Relaxed structures: amorphous In49Ga32Mg12Zn7 oxide

A learned potential made each cell by melting and quenching, and DFT then relaxed it at 0 K.

A cell of the glass, with its volume free (Ga13In21Mg5O59Zn3), relaxed in r2SCAN+rVV10:
101
Lattice="10.8573 0 0 0 10.8573 0 0 0 10.8573" pbc="T T T"
O 10.352 4.393 0.041
Zn 3.442 0.369 0.235
Mg 1.706 8.407 0.161
Ga 3.611 5.967 0.32
In 1.337 3.532 0.36
O 8.364 0.943 0.468
O 5.25 1.178 0.505
Ga 6.724 0.107 0.568
O 7.928 6.833 0.571
O 9.268 9.185 0.592
O 1.463 10.358 0.581
O 3.086 2.448 0.663
O 0.174 1.751 0.862
In 9.661 5.91 1.2
O 2.249 5.175 1.317
O 5.189 5.594 1.263
O 0.402 7.423 1.401
O 3.383 7.727 1.9
Ga 1.275 0.585 2.093
In 9.294 1.952 2.066
O 6.248 9.993 2.061
O 8.598 3.997 2.173
Mg 10.049 8.749 2.299
O 3.252 0.305 2.392
Ga 3.569 2.182 2.51
In 4.417 9.373 2.683
O 10.616 10.694 2.843
In 6.726 3.529 2.869
In 1.675 6.607 2.867
O 1.753 2.362 2.959
Mg 4.829 6.454 3.045
O 7.586 1.412 3.193
O 9.326 6.434 3.173
O 4.804 3.093 3.466
Mg 7.447 10.275 3.488
O 6.292 5.477 3.917
O 5.793 8.072 3.861
O 8.886 9.01 3.882
O 9.977 2.549 4.152
In 9.404 4.572 4.272
O 0.663 5.282 4.294
O 3.252 6.16 4.349
In 7.728 7.203 4.289
O 1.018 8.151 4.401
Ga 0.871 2.275 4.583
O 3.781 9.538 4.738
In 10.629 9.893 4.894
O 1.286 0.527 5.002
O 7.473 3.526 4.968
In 7.988 1.597 5.305
O 7.044 10.55 5.407
In 5.516 4.268 5.46
Ga 2.172 4.977 5.485
Mg 10.754 6.877 5.555
Ga 2.892 0.029 5.654
O 9.015 5.964 5.824
In 2.71 7.855 5.761
In 5.553 8.974 5.805
O 1.443 3.286 5.982
O 9.597 0.54 6.16
O 3.965 1.384 6.174
O 7.32 8.01 6.277
O 3.733 4.438 6.569
O 10.194 8.6 6.6
O 1.577 6.329 6.7
O 2.304 9.632 6.905
O 4.372 7.566 7.07
In 8.21 9.832 7.188
O 6.918 1.791 7.255
O 6.363 4.813 7.299
Ga 5.266 0.988 7.474
In 7.748 6.456 7.548
Ga 10.308 1.32 7.743
In 2.618 2.796 7.654
O 5.717 10.061 7.652
O 9.71 3.043 8.039
Zn 4.697 5.738 7.969
O 1.25 1.124 8.234
In 7.606 3.348 8.391
Ga 10.425 8.084 8.368
Ga 1.913 10.255 8.573
O 9.334 0.097 8.717
O 4.216 1.934 8.683
Zn 1.963 6.056 8.669
O 8.583 8.216 8.704
O 0.046 6.411 8.913
O 1.455 4.061 9.02
Ga 10.335 4.609 9.025
O 8.486 5.18 9.007
In 4.858 8.634 9.034
O 6.089 6.922 9.082
O 0.651 9.158 9.368
O 3.424 10.031 9.598
O 4.166 4.843 9.687
O 2.976 7.234 9.926
O 6.781 3.499 10.319
O 6.478 9.493 10.256
In 4.801 2.951 10.367
Ga 7.944 8.412 10.469
In 6.611 5.541 10.561
In 10.207 10.817 10.628

A cell of the glass, with its volume free (Ga14In20Mg5O59Zn3), relaxed in r2SCAN+rVV10:
101
Lattice="10.7186 0 0 0 10.7186 0 0 0 10.7186" pbc="T T T"
O 9.149 7.687 0.112
In 5.278 6.885 0.238
In 4.354 0.427 0.403
O 8.652 10.331 0.436
O 1.481 5.435 0.641
In 10.422 1.152 0.693
O 0.739 8.654 0.721
O 5.737 9.12 0.668
O 3.352 2.484 0.849
In 5.208 3.522 0.93
In 8.47 3.828 0.927
Ga 1.83 3.645 0.981
O 4.173 5.364 1.132
O 6.042 1.479 1.251
O 6.953 6.743 1.353
O 3.203 7.973 1.443
Mg 10.293 6.794 1.537
In 7.671 8.746 1.609
Ga 2.606 6.226 1.926
O 1.241 0.438 1.961
O 9.735 4.983 1.992
O 6.797 4.068 2.099
O 9.293 2.081 2.265
Zn 4.705 8.859 2.499
O 4.09 10.69 2.481
In 1.587 9.178 2.63
O 1.506 3.314 2.792
In 2.676 1.561 2.92
O 0.987 7.086 2.906
O 8.824 7.599 3.016
O 7.419 10.33 3.094
Mg 5.737 1.026 3.216
In 7.134 5.916 3.206
In 10.26 3.677 3.511
Ga 8.485 1.052 3.625
O 3.015 5.801 3.743
O 5.843 7.904 3.743
O 4.361 2.391 3.836
O 0.021 9.83 3.996
O 2.988 8.547 4.243
Zn 3.921 4.198 4.306
O 8.427 4.69 4.421
Ga 9.503 8.526 4.407
O 7.061 1.785 4.477
Ga 1.346 6.421 4.605
O 5.643 5.229 4.68
Mg 4.36 6.922 4.733
O 9.886 1.848 4.872
O 2.256 0.693 4.96
O 0.438 4.769 5.124
Ga 0.44 0.443 5.192
In 6.801 3.594 5.371
In 6.37 9.085 5.422
O 10.463 7.342 5.458
O 8.44 9.515 5.54
Ga 3.177 9.753 5.596
O 4.848 10.64 5.666
Mg 3.818 1.807 5.767
O 3.075 3.606 5.998
In 9.312 5.46 6.159
O 2.072 6.384 6.375
O 4.933 7.782 6.417
Ga 1.558 4.325 6.647
O 5.505 2.619 6.713
O 10.582 0.379 6.941
Ga 9.536 2.142 6.861
O 7.771 6.654 6.882
O 8.29 3.662 6.984
O 2.073 9.437 7.033
In 0.593 7.901 7.313
Ga 8.698 10.04 7.334
Ga 6.036 6.672 7.418
In 5.995 0.803 7.488
O 0.253 3.173 7.48
O 6.776 9.545 7.547
O 8.155 1.084 7.581
O 3.4 1.458 7.807
O 4.801 5.396 7.779
O 10.33 6.014 7.93
In 4.13 3.453 8.16
In 3.138 6.553 8.206
In 1.734 0.379 8.386
O 9.576 8.749 8.354
O 2.247 4.58 8.503
Zn 7.543 3.467 8.828
In 8.582 6.795 9.023
O 1.51 7.55 9.13
O 6.54 7.205 9.189
In 0.202 4.46 9.275
Mg 5.766 9.059 9.264
O 5.892 0.345 9.543
O 4.076 7.875 9.54
O 5.725 3.417 9.595
O 0.116 0.113 9.66
O 8.799 4.804 9.76
O 2.877 10.284 10.029
Ga 10.082 9.206 10.229
O 8.394 2.243 10.254
Ga 2.416 8.528 10.435
O 0.515 2.922 10.637
Ga 7.291 0.867 10.713

A cell of the glass, with its volume free (Ga13In21Mg5O59Zn3), relaxed in r2SCAN+rVV10:
101
Lattice="10.7603 0 0 0 10.7603 0 0 0 10.7603" pbc="T T T"
O 5.952 6.84 0.255
In 0.148 1.57 0.392
In 4.445 5.188 0.393
In 9.281 9.163 0.376
O 10.196 3.528 0.539
O 10.474 7.506 0.489
Mg 3.651 0.174 0.584
O 3.222 6.965 0.621
O 2.83 3.799 0.706
In 1.01 4.874 0.864
O 7.44 10.069 0.985
O 1.807 0.646 1.292
O 7.745 3.598 1.344
In 6.076 2.412 1.518
In 5.911 8.684 1.513
In 7.371 5.645 1.703
O 4.4 1.336 2.049
O 9.874 1.198 2.215
O 5.438 4.67 2.186
O 4.01 9.243 2.242
Ga 2.78 7.635 2.285
O 1.285 6.234 2.409
O 9.711 9.311 2.443
O 7.342 7.555 2.526
In 2.662 2.42 2.604
In 9.542 3.266 2.58
O 0.969 3.611 2.839
In 10.245 7.303 2.76
Mg 8.222 10.756 2.788
O 9.111 5.423 2.921
In 0.629 10.556 2.948
O 7.197 1.65 3.08
O 1.54 8.612 3.388
O 3.598 6.808 3.767
In 4.421 10.53 3.887
Zn 1.765 5.041 4.008
O 6.767 9.809 4.023
O 2.252 0.771 4.098
O 3.353 3.776 4.279
In 4.958 5.272 4.276
Ga 7.523 8.144 4.396
O 9.35 3.299 4.615
O 10.149 0.107 4.731
Ga 6.587 2.256 4.699
O 9.268 7.407 4.744
O 6.609 4.075 4.823
O 6.514 6.664 4.994
Ga 2.53 7.983 4.965
O 4.981 1.398 5.055
In 8.434 5.174 5.078
Ga 9.398 1.671 5.391
O 3.91 9.175 5.419
O 1.621 6.306 5.539
In 1.141 0.18 5.905
O 7.677 1.452 5.931
In 3.539 2.609 6.043
Mg 10.614 7.054 6.158
O 1.256 8.795 6.18
Zn 6.89 10.56 6.39
O 4.538 5.637 6.485
O 7.296 8.582 6.485
O 10.641 1.83 6.749
O 9.814 5.295 6.669
Ga 5.836 7.177 6.694
O 2.871 0.815 6.965
O 2.15 3.702 7.282
Mg 4.073 9.872 7.269
In 2.609 5.75 7.381
O 5.119 3.018 7.464
In 10.75 3.74 7.724
Ga 8.587 8.723 7.811
O 5.623 0.15 7.943
O 6.766 6.026 7.892
O 4.799 8.119 7.882
O 10.177 7.829 8.016
O 0.503 10.531 8.025
O 8.35 10.545 7.973
Ga 5.376 4.722 8.134
Ga 1.159 8.794 8.09
Ga 9.786 0.919 8.399
O 9.09 2.676 8.58
O 2.014 7.272 8.627
Ga 2.155 0.764 8.714
Ga 5.233 1.778 8.805
O 2.704 9.742 8.957
O 3.786 5.127 9.104
O 1.02 2.097 9.305
Mg 2.509 3.494 9.439
O 0.814 4.938 9.386
O 7.81 8.387 9.498
Zn 10.368 6.47 9.591
Ga 7.137 6.608 9.599
O 3.606 1.618 9.691
In 3.779 8.017 9.673
In 6.804 10.372 9.701
O 6.129 4.33 9.876
In 8.16 3.598 10.085
O 9.7 0.201 10.189
O 6.494 1.681 10.21
O 8.568 5.703 10.305
O 4.973 9.605 10.549

A cell of the glass, with its volume free (Ga14In20Mg5O59Zn3), relaxed in r2SCAN+rVV10:
101
Lattice="10.7904 0 0 0 10.7904 0 0 0 10.7904" pbc="T T T"
O 9.761 3.064 0.019
In 7.586 2.254 0.18
In 10.63 0.992 0.253
O 6.9 6.365 0.344
O 4.636 8.556 0.446
O 9.763 5.945 0.56
O 8.66 0.473 0.828
O 1.308 4.654 0.769
O 1.114 10.088 0.843
Ga 5.532 10.269 0.823
Mg 4.504 2.153 0.918
O 1.524 7.344 1.131
O 6.087 3.304 1.224
Ga 10.093 4.275 1.498
O 4.46 5.636 1.516
O 9.046 8.668 1.554
O 3.943 0.277 1.681
Mg 2.556 5.813 1.811
Zn 5.095 7.485 2.103
In 2.084 1.139 2.162
O 3.193 2.981 2.178
In 8.437 6.763 2.225
In 0.288 8.607 2.157
O 0.073 1.509 2.286
O 8.331 4.611 2.304
O 6.244 10.06 2.534
In 6.25 4.737 2.718
In 8.304 10.357 2.88
O 6.588 6.774 3.11
O 10.71 4.012 3.228
O 3.706 8.237 3.349
O 10.26 7.032 3.632
In 4.351 10.24 3.633
O 10.457 9.8 3.724
Ga 3.318 3.805 3.822
O 2.479 5.584 3.788
O 8.035 1.426 4.014
In 10.003 2.263 4.041
O 2.284 0.226 4.069
Mg 0.545 5.471 4.271
O 5.045 4.302 4.354
O 8.083 8.967 4.515
O 4.544 1.504 4.658
O 2.096 3.023 4.956
In 3.66 6.943 4.966
Ga 9.735 8.279 4.957
Ga 0.83 10.441 5.115
In 6.411 1.243 5.442
O 5.127 9.87 5.548
Ga 2.926 1.488 5.636
O 10.617 1.114 5.685
O 5.577 6.883 5.742
In 6.742 8.557 6.001
O 0.223 8.989 6.144
O 0.279 5.217 6.153
In 5.672 4.929 6.301
O 8.936 7.353 6.539
O 2.342 10.664 6.579
O 7.509 0.074 6.742
O 7.723 4.83 6.712
O 3.475 5.264 6.663
Zn 1.812 4.092 6.766
Ga 9.435 5.476 6.906
O 3.192 7.969 6.859
O 6.004 2.902 7.029
Ga 4.092 9.722 7.173
In 9.42 0.814 7.442
O 2.771 2.42 7.365
O 9.434 3.002 7.389
Mg 1.521 8.733 7.566
Ga 7.641 3.344 7.95
O 5.74 8.904 7.919
O 4.572 0.579 8.042
Ga 3.615 6.505 8.047
Ga 9.506 8.212 8.115
Zn 4.516 2.555 8.249
In 6.495 0.079 8.716
In 2.203 0.868 8.674
O 5.305 6.033 8.695
O 0.361 7.745 8.75
O 9.299 9.933 8.72
O 9.733 5.234 8.78
O 0.138 1.392 8.929
O 7.853 1.668 8.925
O 1.308 4.139 8.921
O 2.649 9.658 8.93
Ga 10.4 3.336 8.962
O 8.277 7.528 9.329
O 7.321 4.178 9.626
O 2.75 6.721 9.632
In 6.115 7.767 9.674
O 4.056 3.403 9.981
Ga 8.37 5.77 10.032
In 0.719 6.131 9.999
Ga 2.249 3.531 10.449
O 6.812 9.59 10.37
O 5.742 1.083 10.622
In 5.423 4.898 10.561
Mg 8.676 9.409 10.564
O 2.052 1.708 10.712
In 2.605 8.701 10.743

A cell of the glass, with its volume free (Ga13In21Mg5O59Zn3), relaxed in r2SCAN+rVV10:
101
Lattice="10.8396 0 0 0 10.8396 0 0 0 10.8396" pbc="T T T"
Zn 7.424 2.83 0.303
O 5.922 1.673 0.405
In 3.041 6.048 0.476
Mg 1.558 0.667 0.624
In 10.74 3.825 0.61
O 5.311 9.769 0.669
Mg 4.748 3.214 0.854
Ga 9.166 6.513 0.885
O 3.208 1.757 1.049
O 0.008 10.347 1.04
O 7.372 7.049 1.17
O 8.226 9.862 1.187
O 4.631 7.296 1.637
O 6.581 4.045 1.74
O 3.885 4.694 1.73
In 6.718 0.319 1.895
O 8.311 1.743 1.851
O 0.229 2.112 1.889
O 9.531 4.966 2.023
Ga 9.785 0.683 2.072
O 9.794 7.71 2.438
O 2.398 10.169 2.401
In 4.364 9.251 2.511
In 5.9 5.853 2.602
Ga 8.007 8.372 2.562
O 1.257 4.48 2.913
In 0.61 9.097 2.883
O 4.978 0.471 3.04
O 1.709 7.226 3.03
In 3.047 1.193 3.193
In 8.03 3.435 3.177
Zn 10.817 6.073 3.273
O 6.704 9.467 3.28
Ga 3.038 4.399 3.369
Ga 0.407 2.973 3.563
O 9.94 10.548 3.602
O 7.279 7.018 3.789
O 3.825 2.95 4.161
O 4.183 5.666 4.195
Ga 3.069 7.168 4.298
O 1.274 1.594 4.403
O 7.36 1.764 4.352
O 9.754 3.377 4.523
O 4.236 8.589 4.494
O 6.947 4.59 4.637
In 5.648 0.805 5.037
Mg 6.259 8.467 4.993
O 10.005 6.257 5.073
O 0.792 9.261 5.144
Ga 8.036 6.03 5.308
O 3.582 0.463 5.392
Mg 5.107 4.275 5.412
In 10.644 0.323 5.482
O 1.836 4.104 5.694
O 2.385 7.271 5.979
In 2.529 2.127 6.177
In 7.828 2.726 6.16
In 2.714 9.553 6.218
O 6.282 10.047 6.193
O 5.593 2.565 6.299
In 10.691 4.48 6.301
O 7.059 7.247 6.34
In 0.273 7.622 6.375
O 9.288 1.289 6.666
O 8.601 4.704 6.742
Zn 2.692 5.516 6.913
O 1.364 0.464 6.97
O 4.574 5.15 7.16
O 0.889 5.881 7.627
O 9.531 7.516 7.766
O 3.985 9.002 7.827
Ga 5.634 9.881 7.872
Ga 7.739 7.569 7.997
O 3.066 2.782 8.105
O 10.744 3.388 8.122
O 1.267 8.704 8.139
In 5.275 2.647 8.334
O 7.502 2.751 8.331
O 5.161 0.615 8.684
In 9.58 1.657 8.725
Ga 5.26 5.59 8.794
Mg 1 10.638 8.779
In 8.575 4.539 8.859
O 7.072 6.088 9.042
O 6.772 8.849 8.959
Ga 1.553 3.133 9.096
O 9.825 10.503 9.138
Ga 2.83 8.522 9.249
In 0.177 7.006 9.268
O 4.352 6.945 9.733
O 0.837 1.586 9.84
O 5.128 4.061 9.866
O 2.553 10.228 10.07
O 9.856 5.466 10.251
O 9.117 2.972 10.36
In 4.29 0.464 10.548
O 1.694 4.392 10.491
O 1.849 7.454 10.488
O 9.623 7.906 10.535
In 5.988 7.947 10.733
Ga 9.509 9.68 10.71

A cell of the glass, with its volume free (Ga14In20Mg5O59Zn3), relaxed in r2SCAN+rVV10:
101
Lattice="10.8681 0 0 0 10.8681 0 0 0 10.8681" pbc="T T T"
O 7.58 7.207 0.022
O 10.697 2.628 0.216
In 2.07 6.01 0.269
O 8.298 0.35 0.51
O 9.813 8.621 0.583
O 0.158 0.041 0.726
Ga 4.861 3.64 0.741
O 9.582 5.444 0.825
Ga 7.682 2.051 0.884
O 3.935 5.394 0.929
O 5.83 1.899 0.996
O 2.911 0.328 1.229
In 1.632 1.895 1.19
O 6.4 4.674 1.156
O 1.812 7.862 1.453
O 5.373 7.925 1.571
O 1.419 4.638 1.68
Ga 9.416 10.271 1.71
In 8.831 7.222 1.798
In 3.422 9.272 1.818
Ga 5.496 6.113 1.876
In 10.369 3.931 2.044
O 3.696 2.891 2.095
O 8.676 2.747 2.24
O 8.064 9.155 2.511
O 5.047 10.39 2.505
Ga 6.268 9.088 2.726
In 3.085 4.722 3.047
O 0.785 2.384 3.113
In 5.092 1.479 3.223
O 7.618 6.404 3.327
Ga 1.28 7.67 3.31
O 10.322 7.337 3.37
O 4.767 5.921 3.503
O 9.847 10.685 3.457
O 2.324 9.137 3.738
O 7.091 0.801 3.899
O 6.08 3.301 3.863
O 1.919 6.143 4.091
Ga 0.011 1.085 4.165
In 7.993 2.655 4.165
O 9.532 4.486 4.357
Ga 9.129 6.32 4.408
O 6.34 8.622 4.533
Mg 6.068 6.658 4.705
In 7.969 10.056 4.813
O 3.897 1.042 4.942
O 3.654 4.074 5.058
Mg 2.647 10.327 5.228
O 9.66 2.061 5.395
Ga 5.475 3.89 5.488
O 1.135 0.728 5.598
In 2.445 2.451 5.606
Ga 10.34 3.79 5.893
In 2.617 5.915 6.018
O 6.573 5.304 6.068
O 8.929 6.987 6.069
Zn 5.156 8.945 6.079
O 1.219 4.043 6.157
O 4.494 7.105 6.167
O 9.483 9.982 6.185
O 6.453 10.387 6.543
O 5.879 2.591 6.733
Mg 4.831 0.861 6.835
O 1.182 7.285 6.906
O 3.666 9.916 6.899
Mg 9.923 0.829 6.951
In 10.222 8.321 7.085
Mg 8.352 5.684 7.394
O 9.563 4.144 7.544
O 3.093 2.025 7.591
O 3.55 4.931 7.669
In 5.335 5.956 7.788
O 8.393 1.061 8.278
Ga 7.071 10.622 8.255
O 0.178 1.621 8.412
Zn 0.727 6.315 8.515
In 6.66 2.799 8.631
Ga 1.935 1.064 8.677
O 7.022 5.032 8.675
O 9.593 6.846 8.711
In 3.363 8.747 8.661
O 5.627 0.84 8.893
Ga 3.184 3.572 8.856
O 10.136 9.519 9.001
O 4.794 7.346 9.13
O 7.299 9.097 9.189
O 1.956 10.215 9.158
In 10.547 3.565 9.279
O 1.466 4.687 9.394
O 4.853 3.502 9.739
O 1.795 7.508 9.687
Ga 8.846 8.251 9.795
In 9.772 0.666 9.919
O 2.629 2.117 10.103
O 8.108 3.033 10.186
Zn 5.898 8.291 10.421
O 4.303 9.502 10.538
In 7.822 5.14 10.591
In 0.851 9.15 10.643
In 4.452 0.699 10.675
